Relaxed structures: amorphous SiO2/HfO2 with an oxide layer of 75% Ba and 25% Bi

Each slab has the added oxide between SiO2 below and HfO2 above. Learned potentials melted, quenched and relaxed it. DFT then relaxed only its middle, for up to 12 steps.

A slab (Ba6Bi2Hf24O105Si24), relaxed in r2SCAN:
161
Lattice="10.5 0 0 0 10.5 0 0 0 30" pbc="T T F"
O 0.8 4.905 5.431
O 2.121 7.28 5.415
O 3.674 9.359 5.72
O 4.831 1.484 5.824
O 0.813 2.128 5.776
O 10.127 7.461 5.786
O 3.021 3.514 5.891
Si 0.868 6.426 5.998
O 6.137 9.443 6.055
Si 1.425 3.586 6.179
O 0.05 10.174 6.189
Si 4.831 10.38 6.298
Si 3.241 7.932 6.386
Si 4.372 2.923 6.58
O 5.405 4.219 6.564
O 4.287 6.705 6.571
Si 9.913 8.779 6.739
O 6.742 6.724 6.807
Si 0.687 0.964 6.926
O 8.355 8.876 6.969
Si 6.857 8.357 7.051
Si 5.452 5.758 7.178
O 1.055 6.288 7.617
O 2.126 0.716 7.668
O 1.073 3.748 7.754
O 2.691 8.242 7.904
O 4.603 10.493 7.891
O 10.264 1.556 8.15
O 4.023 2.496 8.123
O 0.096 8.623 8.201
Si 3.498 0.993 8.521
Si 1.317 7.613 8.507
O 6.269 8.581 8.537
O 5.309 5.519 8.784
Si 0.381 2.865 8.909
O 9.63 3.775 9.354
Si 6.295 9.339 9.986
O 3.481 0.667 10.07
O 7.123 4.081 10.07
O 1.403 7.306 10.054
O 6.799 0.387 10.18
O 1.226 2.435 10.207
Si 5.827 5.046 10.211
O 8.798 6.117 10.283
Si 8.666 4.503 10.36
O 7.578 8.516 10.632
O 4.915 9.252 10.848
O 4.608 4.399 11.041
O 6.326 6.309 11.113
Si 7.823 7.043 11.204
Si 3.581 10.346 11.526
Si 1.888 7.615 11.569
Si 7.173 0.855 11.711
O 8.739 1.458 11.652
O 2.503 9.111 11.665
Si 1.687 2.395 11.773
O 3.07 6.475 11.786
O 9.079 4.103 11.899
O 2.269 3.89 12.043
O 6.246 2.149 12.122
Si 3.481 4.938 12.07
O 2.583 1.154 12.198
Si 9.29 2.637 12.61
O 0.668 7.486 12.573
O 8.187 7.127 12.743
O 0.375 2.351 12.793
O 7.219 10.213 12.808
O 4.441 10.34 13.017
Ba 5.499 7.876 13.181
Ba 9.612 9.525 13.273
O 4.167 4.969 13.559
Bi 6.348 3.16 13.892
O 8.553 2.762 14.045
Ba 10.03 5.903 14.079
Si 4.681 0.209 14.575
O 3.318 7.213 14.671
O 5.355 1.66 14.923
O 1.808 4.972 14.855
Si 3.29 5.595 14.893
O 5.602 9.547 15.31
O 3.287 0.182 15.415
O 0.787 9.237 15.543
O 8.569 7.79 15.573
O 4.107 5.092 16.162
Bi 2.717 8.725 16.232
Ba 1.403 2.971 16.344
Hf 6.94 8.615 16.618
O 8.479 10.246 16.655
O 6.006 6.913 16.808
Hf 9.935 8.56 16.842
O 0.481 6.91 17.331
Ba 4.845 1.053 17.759
Hf 4.744 5.702 18.041
Ba 8.163 5.605 18.214
O 2.453 1.95 18.291
O 6.004 4.159 18.308
O 8.404 8.138 18.274
O 0.007 4.345 18.357
O 6.434 9.604 18.355
O 2.972 4.503 18.492
O 2.728 9.78 18.514
Hf 8.342 0.263 18.599
O 10.344 9.652 18.57
O 3.199 7.05 18.651
O 9.928 1.65 18.838
Hf 1.446 5.816 18.806
O 7.161 1.762 18.966
Hf 1.239 0.605 19.183
O 5.846 6.771 19.399
O 4.648 2.005 20.066
Hf 3.046 3.178 20.106
Hf 6.284 3.23 20.094
Hf 10.175 3.279 20.084
O 1.066 7.269 20.123
Hf 6.632 8.347 20.099
Hf 2.958 8.518 20.06
Hf 9.829 8.308 20.218
O 8.29 4.04 20.426
O 8.328 9.844 20.504
O 1.307 2.024 20.605
O 4.674 4.493 20.627
O 1.269 4.593 20.563
O 8.347 7.125 20.564
O 4.768 9.261 20.566
O 1.325 9.741 20.685
O 3.016 3.307 22.242
O 6.514 3.309 22.244
O 10.015 3.303 22.247
O 3.016 8.555 22.258
O 6.514 8.556 22.259
O 10.015 8.553 22.257
O 3.016 0.581 22.446
O 6.519 0.581 22.448
O 3.015 5.833 22.443
O 6.521 5.833 22.448
O 10.018 5.831 22.444
O 10.016 0.576 22.451
Hf 1.266 4.719 22.728
Hf 4.767 4.721 22.728
Hf 8.268 4.719 22.732
Hf 1.268 9.967 22.742
Hf 4.766 9.968 22.742
Hf 8.265 9.966 22.744
Hf 3.017 2.058 23.828
Hf 6.517 2.057 23.829
Hf 10.017 2.053 23.83
Hf 3.017 7.3 23.838
Hf 6.518 7.302 23.839
Hf 10.018 7.299 23.838
O 1.269 3.348 24.199
O 4.763 3.349 24.199
O 8.262 3.346 24.201
O 1.267 8.594 24.214
O 4.765 8.594 24.214
O 8.262 8.593 24.215
O 1.267 0.909 24.26
O 4.767 0.91 24.259
O 8.267 0.908 24.264
O 1.266 6.153 24.259
O 4.766 6.154 24.258
O 8.272 6.153 24.262

A slab (Ba6Bi2Hf24O105Si24), relaxed in r2SCAN:
161
Lattice="10.5 0 0 0 10.5 0 0 0 30" pbc="T T F"
O 8.537 1.519 5.473
O 7.627 9.33 5.509
O 7.318 6.586 5.575
O 8.149 4.062 5.748
O 9.685 7.836 5.705
O 0.241 3.421 5.816
O 1.026 5.926 5.979
Si 9.214 2.897 6.132
O 5.529 4.662 6.12
Si 8.112 7.9 6.139
Si 7.677 0.293 6.204
Si 7.079 5.138 6.309
O 2.837 4.144 6.367
O 6.146 0.677 6.637
Si 1.261 4.443 6.617
Si 0.442 7.311 6.558
O 1.574 8.473 6.824
Si 4.309 4.074 7.045
O 4.557 2.524 7.358
O 8.451 0.153 7.621
O 9.367 2.627 7.73
O 7.882 7.853 7.76
O 7.405 5.312 7.901
Si 5.653 1.527 7.956
O 10.353 6.924 8.008
O 3.285 7.091 8.121
O 0.984 4.418 8.236
Si 2.449 8.462 8.207
Si 8.473 1.536 8.49
O 4.376 4.827 8.48
O 7.002 2.208 8.56
O 3.362 9.729 8.555
Si 7.291 6.694 8.749
O 5.745 7.101 8.898
Si 4.351 6.326 9.056
O 5.285 0.605 9.224
Si 10.463 7.803 9.429
O 1.498 8.269 9.503
O 9.547 9.127 9.542
Si 0.88 4.339 9.836
Si 3.97 10.44 9.865
O 8.898 1.174 9.993
O 0.841 0.366 10.227
O 9.813 4.512 10.238
O 7.802 6.288 10.231
O 1.391 2.926 10.332
Si 9.795 10.418 10.509
O 3.243 1.188 10.575
O 1.754 5.484 10.596
O 4.239 6.061 10.642
O 10.145 7.004 10.808
O 4.09 9.237 10.903
Si 1.703 1.509 11.006
Si 9.137 5.76 11.012
Si 2.958 5.823 11.652
Ba 5.754 4.013 12.087
O 9.593 10.141 12.066
O 2.935 7.319 12.35
Si 4.011 8.598 12.391
O 8.74 5.231 12.482
O 1.433 1.437 12.57
O 3.258 4.647 12.666
O 5.541 8.303 12.695
Bi 1.123 9.366 12.918
O 6.63 1.619 13.439
O 7.939 7.942 13.39
O 3.402 9.568 13.513
O 6.091 5.927 13.615
Si 6.409 7.476 13.787
O 0.126 7.599 13.816
Ba 9.288 1.337 14.025
Si 8.962 4.766 14.066
O 10.34 4.029 14.344
O 7.697 3.795 14.448
Si 9.138 7.681 14.425
Ba 2.376 2.95 14.559
Si 6.565 2.569 14.726
O 0.756 10.293 14.734
O 5.095 3.17 14.907
O 8.851 6.121 14.999
O 6.062 7.97 15.298
Ba 5.053 10.285 15.429
O 9.175 8.67 15.692
O 7.149 1.722 15.999
Ba 5.266 5.497 16.061
Ba 0.822 6.284 16.175
O 2.527 1.026 16.62
O 2.716 4.729 16.693
Hf 0.844 10.293 16.685
O 9.797 1.123 16.78
O 2.022 8.532 16.94
Bi 8.108 8.341 17.63
Hf 8.094 1.618 17.795
O 7.162 10.292 17.991
O 6.947 3.349 18.136
O 6.665 6.176 18.149
O 9.987 9.402 18.143
O 4.399 3.011 18.293
O 9.502 6.37 18.268
O 4.442 10.02 18.269
O 9.436 3.271 18.372
Hf 3.261 1.307 18.48
O 3.913 6.595 18.46
Hf 3.033 4.564 18.618
Hf 3.047 8.471 18.676
Hf 8.092 4.874 18.791
O 1.857 10.403 18.969
O 1.951 2.714 19.108
O 1.297 5.097 19.422
O 1.476 8.047 19.833
O 6.732 8.291 19.793
Hf 5.883 10.107 19.801
O 6.95 1.407 19.851
Hf 5.738 3.048 19.887
Hf 0.186 3.149 19.881
Hf 5.565 6.604 19.854
Hf 0.184 9.855 19.942
Hf 0.077 6.614 19.968
O 4.366 1.28 20.322
O 9.922 1.258 20.26
O 4.263 4.754 20.331
O 6.804 4.828 20.312
O 9.475 4.821 20.45
O 4.285 8.358 20.383
O 9.474 8.286 20.475
O 5.484 3.042 22.03
O 5.482 6.546 22.032
O 5.482 10.053 22.028
O 0.237 3.037 22.051
O 0.235 6.542 22.053
O 0.237 10.044 22.052
O 2.955 3.045 22.234
O 8.21 3.039 22.238
O 2.953 6.546 22.23
O 8.21 6.543 22.241
O 2.953 10.046 22.232
O 8.209 10.042 22.236
Hf 4.072 1.296 22.513
Hf 9.327 1.291 22.533
Hf 4.071 4.796 22.514
Hf 9.324 4.791 22.535
Hf 4.07 8.297 22.511
Hf 9.325 8.294 22.535
Hf 1.491 3.042 23.633
Hf 6.732 3.04 23.619
Hf 1.492 6.543 23.633
Hf 6.733 6.544 23.62
Hf 1.492 10.043 23.633
Hf 6.733 10.044 23.617
O 0.196 1.295 24.01
O 2.641 1.292 24.05
O 5.44 1.3 23.989
O 0.195 4.793 24.009
O 2.639 4.795 24.048
O 5.439 4.798 23.987
O 0.196 8.295 24.01
O 2.64 8.293 24.049
O 5.44 8.303 23.982
O 7.882 1.29 24.051
O 7.879 4.79 24.051
O 7.88 8.294 24.053

A slab (Ba6Bi2Hf24O105Si24), relaxed in r2SCAN:
161
Lattice="10.5 0 0 0 10.5 0 0 0 30" pbc="T T F"
O 0.289 7.352 5.442
O 8.168 8.371 5.441
O 7.539 0.433 5.601
O 2.95 8.216 5.647
O 5.524 9.154 5.572
O 8.546 5.795 5.65
O 7.878 3.098 5.976
Si 9.219 7.242 5.975
Si 7.068 9.426 6.043
O 3.415 0.221 6.303
O 10.325 4.081 6.347
Si 4.06 9.236 6.302
O 9.895 1.526 6.37
Si 1.636 7.568 6.369
Si 8.265 1.59 6.478
O 1.94 2.366 6.496
Si 8.732 4.411 6.469
Si 0.412 2.685 6.912
O 2.099 6.208 7.142
Si 2.875 1.327 7.347
O 9.375 7.399 7.593
O 1.203 8.597 7.559
O 7.112 9.356 7.675
O 4.313 8.902 7.853
O 4.19 2.051 7.993
O 8.316 4.594 8.013
O 7.849 1.303 8.057
O 9.588 9.929 8.306
Si 10.303 8.498 8.356
O 1.874 0.763 8.537
O 0.317 2.795 8.541
O 5.764 4.244 8.542
O 3.12 4.274 8.567
Si 2.657 5.803 8.616
Si 8.041 10.284 8.642
Si 4.426 3.384 8.895
O 3.954 6.67 9.072
Si 7.231 4.479 9.163
Si 4.225 8.247 9.326
Si 1.071 1.769 9.554
O 1.479 5.911 9.747
O 10.45 8.052 9.907
O 7.743 3.215 10.038
O 7.24 5.783 10.13
O 2.939 8.818 10.157
O 7.58 10.245 10.16
O 5.515 8.397 10.27
O 4.594 2.905 10.428
O 0.074 0.921 10.5
O 2.053 2.53 10.635
Si 0.488 6.774 10.765
O 9.708 5.746 11.083
O 3.605 0.541 11.292
Si 3.512 2.142 11.388
Si 8.134 5.863 11.509
Si 7.99 3.037 11.597
Si 2.906 9.596 11.58
Si 7.579 0.082 11.719
Si 0.123 0.286 11.991
O 7.189 1.663 12.003
O 9.517 2.837 12.065
O 1.349 9.755 12.056
O 1.219 6.99 12.157
O 9.107 10.221 12.244
O 7.597 4.464 12.319
Bi 5.662 7.857 12.293
O 7.809 7.153 12.365
Ba 1.732 4.537 12.576
O 6.594 9.73 12.65
O 3.617 2.767 12.836
O 3.681 8.873 12.78
O 0.381 1.179 13.336
Si 9.828 2.464 13.659
O 0.261 3.581 14.278
O 8.562 1.958 14.472
Ba 5.861 2.66 14.552
Ba 2.22 8.104 14.833
Ba 8.339 9.767 14.879
O 4.166 6.425 15.236
O 6.052 0.226 15.808
Ba 1.406 1.707 15.996
O 3.926 1.779 16.039
Bi 8.685 5.564 16.048
O 7.121 7.484 16.015
O 0.093 9.467 16.256
O 6.749 4.623 16.383
Si 4.612 0.403 16.511
O 3.534 9.663 16.464
Hf 5.516 6.479 16.558
O 10.336 4.46 16.785
O 4.919 7.87 18.049
Ba 7.14 9.351 18.043
O 4.905 0.298 18.19
O 9.113 0.497 18.21
O 8.302 5.752 18.185
Hf 0.108 9.6 18.221
O 1.847 0.243 18.316
O 1.816 2.886 18.33
O 5.252 2.898 18.38
O 1.982 5.365 18.431
O 5.148 5.382 18.352
O 8.779 3.181 18.535
O 1.657 8.166 18.569
Hf 3.404 9.29 18.648
Hf 0.161 4.128 18.675
Hf 6.956 4.056 18.662
Hf 3.541 3.964 18.829
O 9.445 8.164 18.975
Hf 5.327 1.437 19.926
Hf 8.797 1.547 19.894
Hf 1.901 6.668 19.898
Hf 8.566 6.739 19.936
Hf 5.234 6.766 19.912
Hf 1.742 1.445 19.956
O 6.895 7.814 20.039
O 6.99 2.632 20.142
O 0.081 2.654 20.18
O 10.49 5.616 20.208
O 3.556 7.871 20.199
O 3.517 0.032 20.346
O 6.987 0.179 20.32
O 3.517 2.59 20.252
O 6.941 5.274 20.342
O 0.098 0.071 20.355
O 3.542 5.313 20.398
O 1.763 1.235 22.032
O 5.259 1.232 22.031
O 8.762 1.23 22.031
O 1.755 6.484 22.027
O 5.262 6.481 22.029
O 8.764 6.481 22.029
O 1.76 3.957 22.222
O 5.262 3.955 22.222
O 8.762 3.952 22.218
O 1.762 9.209 22.223
O 5.261 9.205 22.221
O 8.762 9.205 22.22
Hf 0.01 5.075 22.511
Hf 3.511 5.073 22.51
Hf 7.013 5.072 22.511
Hf 0.012 10.325 22.514
Hf 3.512 10.326 22.515
Hf 7.012 10.323 22.513
Hf 1.761 2.49 23.615
Hf 5.261 2.488 23.614
Hf 8.761 2.488 23.613
Hf 1.76 7.738 23.611
Hf 5.261 7.738 23.61
Hf 8.762 7.737 23.612
O 0.012 1.197 23.986
O 3.512 1.198 23.987
O 7.011 1.196 23.983
O 0.009 3.639 24.04
O 3.511 3.64 24.04
O 7.013 3.639 24.041
O 0.011 6.446 23.985
O 3.507 6.448 23.978
O 7.013 6.446 23.981
O 0.01 8.889 24.041
O 3.512 8.888 24.04
O 7.01 8.887 24.04

A slab (Ba6Bi2Hf24O105Si24), relaxed in r2SCAN:
161
Lattice="10.5 0 0 0 10.5 0 0 0 30" pbc="T T F"
O 8.62 4.161 5.328
O 5.714 4.137 5.52
O 0.747 5.16 5.486
O 2.702 7.331 5.613
O 5.277 7.773 5.8
O 3.892 2.138 5.948
O 7.341 6.293 5.937
Si 7.195 4.681 5.998
Si 10.064 4.243 6.147
O 3.81 9.864 6.125
O 3.202 4.806 6.236
Si 2.022 5.938 6.203
Si 4.367 3.67 6.371
Si 3.845 8.242 6.368
O 0.061 2.708 6.497
O 7.486 8.92 6.586
Si 6.628 7.547 6.654
O 9.301 0.423 6.766
Si 3.911 0.792 6.906
Si 8.727 9.537 7.417
O 7.202 4.192 7.536
O 9.757 8.275 7.499
Si 9.943 1.676 7.621
O 9.688 4.899 7.599
O 1.394 6.51 7.585
O 2.667 0.768 7.916
O 5.21 1.019 7.902
O 4.679 3.568 7.96
O 3.847 7.892 7.972
O 6.277 7.185 8.22
Si 0.535 7.675 8.306
Si 8.517 4.153 8.456
O 1.433 8.998 8.55
O 8.979 2.593 8.572
O 0.371 0.977 8.752
Si 5.148 2.332 8.888
O 8.257 10.079 8.868
Si 1.675 0.043 8.953
Si 4.896 7.31 9.078
O 6.398 2.75 9.829
O 8.648 4.991 9.825
O 0.221 7.137 9.819
O 5.063 8.779 9.805
O 3.975 2.044 9.994
O 4.451 6.234 10.139
O 2.23 0.109 10.45
O 7.946 7.608 10.369
Si 8.248 9.302 10.408
Si 7.955 6.043 10.877
O 1.099 4.908 11.037
O 6.622 5.096 11.131
Si 1.015 6.464 11.109
Si 3.352 1.123 11.151
O 9.514 9.85 11.17
Ba 0.017 2.723 11.342
Si 6.691 3.386 11.338
O 2.422 7.357 11.254
Si 5.343 9.297 11.279
O 6.903 9.758 11.319
Si 3.891 6.775 11.606
O 4.485 0.092 11.762
O 8.056 2.808 11.894
O 4.867 8.009 12.187
O 2.486 1.812 12.273
O 8.56 6.043 12.381
O 5.521 3.218 12.482
O 0.386 6.988 12.559
O 3.912 5.629 12.681
Ba 0.989 9.611 12.823
Si 9.479 6.945 13.396
Bi 5.713 5.058 13.589
Ba 7.791 0.455 13.737
O 9.068 8.468 13.678
O 10.19 1.291 14.313
Ba 3.376 2.297 14.558
O 9.483 6.34 14.91
O 4.371 4.634 15.112
O 1.956 0.206 15.16
O 5.617 1.212 15.475
Si 0.429 0.56 15.585
O 6.853 3.661 15.624
O 7.171 9.065 15.562
Hf 8.807 8.179 15.942
O 10.105 9.679 15.937
Si 6.27 2.341 16.413
Ba 9.284 4.053 16.483
Ba 4.993 9.166 16.547
Hf 5.411 5.062 16.785
O 7.022 6.227 16.789
O 0.39 1.558 16.914
O 4.153 6.604 17.119
O 7.543 1.823 17.285
O 5.156 3.036 17.421
O 8.825 7.884 17.95
O 8.787 5.141 18.759
Hf 7.497 6.736 18.778
O 1.996 10.264 18.814
O 5.873 0.189 18.937
Hf 0.429 1.103 18.881
O 5.63 5.297 18.904
O 2.398 5.413 18.917
O 5.709 7.949 18.852
O 9.209 10.414 18.943
Bi 3.791 1.383 19.077
Hf 3.991 6.588 19.11
Hf 7.687 1.24 19.212
O 9.479 2.467 19.424
O 1.754 2.516 19.451
O 7.157 2.863 20.284
O 3.698 8.185 20.305
O 4.092 2.985 20.409
Hf 2.231 4.22 20.421
Hf 9.046 4.168 20.426
O 0.436 8.095 20.439
Hf 5.745 9.277 20.402
O 7.578 8.083 20.462
Hf 9.272 9.153 20.525
Hf 2.017 9.26 20.549
Hf 5.701 4.16 20.579
O 3.937 0.149 20.907
O 0.377 4.915 20.924
O 7.454 0.094 20.974
O 0.419 0.194 20.957
O 7.403 5.396 20.972
O 3.98 5.463 20.983
O 2.17 4.211 22.611
O 5.669 4.216 22.609
O 9.177 4.21 22.611
O 2.173 9.46 22.619
O 5.672 9.464 22.617
O 9.181 9.459 22.62
O 2.169 1.488 22.814
O 5.671 1.49 22.808
O 9.173 1.486 22.813
O 2.172 6.738 22.812
O 5.673 6.742 22.804
O 9.174 6.739 22.809
Hf 0.423 0.374 23.105
Hf 3.919 0.376 23.101
Hf 7.421 0.377 23.101
Hf 0.423 5.625 23.097
Hf 3.922 5.628 23.093
Hf 7.422 5.629 23.092
Hf 2.17 2.965 24.199
Hf 5.67 2.966 24.193
Hf 9.171 2.963 24.197
Hf 2.173 8.211 24.203
Hf 5.674 8.212 24.199
Hf 9.176 8.21 24.202
O 0.419 1.817 24.627
O 3.921 1.82 24.623
O 7.419 1.819 24.621
O 0.42 4.259 24.573
O 3.919 4.261 24.567
O 7.419 4.259 24.563
O 0.422 7.064 24.625
O 3.926 7.065 24.621
O 7.423 7.066 24.62
O 0.426 9.506 24.582
O 3.921 9.508 24.575
O 7.424 9.508 24.573

A slab (Ba6Bi2Hf24O105Si24), relaxed in r2SCAN:
161
Lattice="10.5 0 0 0 10.5 0 0 0 30" pbc="T T F"
O 6.755 5.609 5.482
O 3.919 6.022 5.472
O 9.316 6.219 5.489
O 10.026 8.776 5.488
O 8.464 3.611 5.656
O 1.366 6.71 5.655
O 8.96 0.891 5.871
Si 8.218 5.173 6.056
Si 10.4 7.28 6.056
O 2.693 2.35 6.169
O 5.055 3.831 6.223
Si 5.292 5.45 6.156
O 0.951 0.298 6.336
Si 9.948 10.167 6.339
Si 2.692 6.386 6.506
Si 8.991 2.382 6.575
Si 4.161 2.634 6.841
O 0.071 2.704 6.848
O 4.995 1.237 6.863
Si 1.38 1.749 6.934
O 3.12 7.67 7.401
O 5.401 6.365 7.522
O 5.299 9.043 7.475
O 2.547 5.173 7.6
O 8.339 5.241 7.674
O 10.437 7.407 7.687
O 9.418 9.768 7.837
O 8.08 2.36 7.929
Si 5.199 0.071 7.99
Si 4.609 7.704 8.058
O 3.86 3.095 8.363
O 1.715 1.569 8.498
O 6.625 0.3 8.697
Si 9.597 8.398 8.687
Si 3.162 4.442 8.927
O 3.906 0.121 8.968
O 8.208 7.57 8.956
Si 8.342 5.941 9.115
Si 7.71 1.41 9.168
Si 2.63 0.872 9.631
O 4.698 7.852 9.641
O 9.128 0.848 9.774
O 4.135 5.386 9.8
O 7.01 5.428 9.895
O 2.035 3.988 10.039
O 9.575 5.522 10.115
O 10.033 8.891 10.178
O 6.915 2.246 10.271
O 1.411 10.483 10.299
Si 10.3 0.003 10.513
Si 4.233 6.737 10.745
O 3.198 1.817 10.807
Si 2.341 3.138 11.423
Si 6.676 5.51 11.482
O 2.997 7.202 11.547
O 8.725 3.423 11.647
Si 9.349 4.922 11.673
Si 7.229 2.767 11.776
O 5.536 6.593 11.76
O 1.005 2.334 11.965
O 9.955 0.315 12.067
O 6.243 4.06 12.077
O 8.09 5.914 12.216
Ba 0.848 7.471 12.407
O 3.135 3.73 12.632
O 0.115 5.064 12.586
O 6.934 1.652 12.846
Ba 7.56 9.646 12.876
Si 0.273 1.386 13.043
Ba 4.247 1.649 13.657
O 1.223 0.399 13.946
O 9.892 2.268 14.063
O 9.864 8.918 14.052
O 5.397 9.98 14.269
O 1.851 8.45 14.763
Si 0.671 9.515 14.797
Bi 0.467 4.029 14.954
O 9.315 5.064 15.434
O 7.75 10.146 15.396
Ba 6.999 4.055 15.527
Si 6.163 0.05 15.616
O 5.923 1.647 15.83
Ba 4.042 7.809 15.943
Ba 8.544 7.598 16.17
O 0.196 9.984 16.318
Bi 9.242 1.149 16.435
O 6.158 6.162 16.536
O 0.456 2.603 16.616
O 5.634 9.579 16.797
O 7.311 4.095 18.247
O 1.996 7.794 18.316
O 1.907 0.82 18.45
O 7.278 0.831 18.383
O 9.914 0.787 18.437
O 4.808 4.25 18.432
O 2.025 4.446 18.369
O 9.978 7.756 18.397
O 7.274 7.907 18.418
O 10.045 4.439 18.535
O 4.739 7.747 18.476
O 4.751 0.868 18.61
Hf 6.058 6.03 18.552
Hf 0.856 2.694 18.69
Hf 0.836 9.561 18.718
Hf 6.019 9.579 18.8
Hf 6.021 2.517 18.854
Hf 0.82 6.085 18.907
Hf 8.622 4.279 19.93
Hf 3.45 4.359 19.95
Hf 3.322 0.83 19.982
Hf 8.603 0.812 20.017
O 7.541 6.013 20.014
Hf 3.408 7.8 19.983
Hf 8.627 7.821 19.967
O 2.296 2.636 20.151
O 2.244 9.528 20.167
O 7.473 2.548 20.282
O 2.248 6.093 20.299
O 7.515 9.589 20.267
O 10.044 2.55 20.351
O 4.79 6.045 20.384
O 4.751 9.52 20.43
O 10.067 9.561 20.353
O 4.787 2.626 20.467
O 10.031 6.132 20.469
O 3.633 0.819 22.098
O 8.883 0.825 22.095
O 3.636 4.32 22.098
O 8.886 4.326 22.097
O 3.638 7.825 22.101
O 8.89 7.818 22.099
O 0.908 0.819 22.291
O 6.157 0.821 22.295
O 0.911 4.32 22.293
O 6.161 4.321 22.292
O 0.916 7.819 22.292
O 6.163 7.818 22.294
Hf 5.043 2.571 22.582
Hf 10.294 2.57 22.579
Hf 5.047 6.07 22.582
Hf 10.296 6.071 22.582
Hf 5.044 9.569 22.583
Hf 10.296 9.568 22.578
Hf 2.379 0.818 23.68
Hf 7.628 0.82 23.68
Hf 2.379 4.317 23.682
Hf 7.631 4.32 23.681
Hf 2.382 7.819 23.683
Hf 7.633 7.819 23.682
O 8.921 2.572 24.048
O 8.923 9.572 24.046
O 1.23 2.567 24.108
O 3.67 2.569 24.05
O 6.48 2.572 24.109
O 1.232 6.07 24.112
O 3.674 6.067 24.051
O 6.484 6.069 24.111
O 8.924 6.07 24.054
O 1.231 9.568 24.107
O 3.674 9.571 24.056
O 6.482 9.568 24.108

A slab (Ba6Bi2Hf24O105Si24), relaxed in r2SCAN:
161
Lattice="10.5 0 0 0 10.5 0 0 0 29" pbc="T T F"
O 10.09 9.16 5.025
O 9.346 1.275 5.109
O 10.116 6.56 5.094
O 9.196 4.045 5.24
O 2.081 8.043 5.334
Si 0.441 7.893 5.606
O 7.469 5.895 5.775
Si 9.2 10.285 5.801
Si 9.087 5.543 5.886
O 4.703 9.292 5.924
O 7.614 9.796 5.897
Si 9.341 2.633 6.029
O 5.853 1.203 6.091
O 4.55 5.86 6.081
Si 3.198 8.731 6.406
Si 6.062 10.117 6.436
Si 6.083 5.442 6.548
O 5.995 3.833 6.552
O 0.166 2.857 6.932
Si 6.465 2.39 7.034
O 8.076 2.392 7.009
O 2.293 9.936 7
O 0.282 7.858 7.247
O 10.027 10.475 7.206
O 1.754 5.787 7.349
Si 3.392 6.002 7.282
O 9.614 5.577 7.462
O 3.493 7.612 7.559
Si 1.002 10.329 7.9
O 6.267 6.156 7.991
Si 0.398 6.431 8.058
O 6.15 9.936 8.053
O 3.85 4.76 8.252
O 1.461 1.271 8.481
Si 0.568 2.601 8.474
O 6.029 2.026 8.552
O 1.467 3.812 9.052
O 0.698 9.429 9.257
O 9.814 2.473 9.442
O 7.975 0.649 9.531
Si 2.952 4.216 9.499
Si 6.629 5.584 9.546
Si 6.454 0.102 9.569
O 0.4 6.813 9.598
Si 5.306 2.638 9.858
O 5.79 4.198 9.916
O 8.751 8.263 9.932
O 3.695 2.837 9.998
O 8.049 5.095 10.234
Si 10.37 8.308 10.155
Si 8.908 1.589 10.434
O 6.365 6.911 10.421
O 5.514 1.165 10.565
O 3.015 5.377 10.611
O 6.417 9.371 10.603
Si 7.436 8.133 10.91
O 8.019 2.667 11.243
O 9.733 0.67 11.445
Si 8.045 4.235 11.652
O 0.282 8.429 11.691
Bi 2.513 8.929 11.87
O 1.26 4.187 11.998
Si 2.434 5.303 12.152
O 7.745 7.971 12.441
O 9.339 4.635 12.523
O 6.757 4.394 12.646
O 1.513 0.232 12.71
O 2.195 6.799 12.692
Ba 3.577 1.891 12.763
Si 10.462 0.691 12.919
Ba 5.25 6.729 12.982
O 3.537 4.591 13.08
Si 0.154 3.912 13.181
O 10.494 2.305 13.339
O 6.02 1.93 13.464
O 3.755 9.231 13.454
Si 6.518 3.357 13.992
Ba 10.078 7.435 14.135
O 9.674 10.411 14.056
Ba 7.03 10.097 14.404
O 0.627 4.651 14.514
O 6.326 7.525 14.849
O 7.834 3.421 14.925
O 5.402 3.994 15.045
O 2.603 2.372 15.171
Bi 2.871 4.354 15.389
Ba 3.017 10.418 15.899
Ba 9.856 1.98 16.26
O 1.078 8.193 16.307
O 6.968 1.598 16.634
Hf 5.83 7.336 16.686
Hf 6.614 3.574 16.761
O 6.466 9.206 16.908
O 6.97 5.641 17.03
O 4.247 5.984 17.073
O 4.037 8.52 17.18
O 8.927 10.258 17.348
Hf 2.471 7.184 17.414
O 1.682 5.26 17.469
O 1.154 0.094 17.557
O 8.345 3.831 17.9
Hf 10.33 8.954 17.991
Hf 7.099 0.15 18.058
O 5.032 3.544 18.13
O 8.977 7.425 18.067
O 4.844 0.445 18.182
Hf 7.961 5.962 18.779
O 6.128 7.122 18.889
O 1.058 7.386 18.87
O 10.185 2.055 19.131
Hf 4.755 5.516 19.13
Hf 4.626 8.969 19.186
O 2.775 2.155 19.269
O 3.547 7.202 19.276
Hf 1.314 0.847 19.378
Hf 4.693 1.939 19.41
O 6.879 1.871 19.355
Hf 1.181 5.483 19.384
Hf 8.523 2.889 19.642
O 9.803 4.811 19.796
O 6.423 9.713 19.82
O 10.323 9.8 19.779
O 3.014 4.728 19.883
O 6.63 4.699 19.878
O 3.016 9.957 19.868
O 1.282 0.825 21.473
O 4.793 0.82 21.477
O 8.293 0.824 21.474
O 1.277 6.073 21.47
O 4.793 6.069 21.471
O 8.281 6.075 21.473
O 1.282 3.549 21.663
O 4.785 3.543 21.661
O 8.283 3.548 21.665
O 1.288 8.799 21.659
O 4.79 8.796 21.665
O 8.289 8.797 21.67
Hf 3.034 4.662 21.951
Hf 6.534 4.666 21.956
Hf 10.031 4.667 21.954
Hf 3.038 9.915 21.956
Hf 6.541 9.915 21.959
Hf 10.038 9.919 21.956
Hf 1.284 7.332 23.05
Hf 1.283 2.082 23.055
Hf 4.786 2.082 23.056
Hf 8.285 2.082 23.056
Hf 4.787 7.329 23.053
Hf 8.287 7.329 23.057
O 3.035 0.79 23.423
O 6.542 0.791 23.428
O 10.038 0.791 23.43
O 3.035 6.04 23.415
O 6.536 6.04 23.429
O 10.032 6.041 23.425
O 3.034 3.231 23.481
O 6.531 3.233 23.485
O 10.033 3.233 23.483
O 3.035 8.479 23.481
O 6.535 8.481 23.486
O 10.041 8.482 23.483
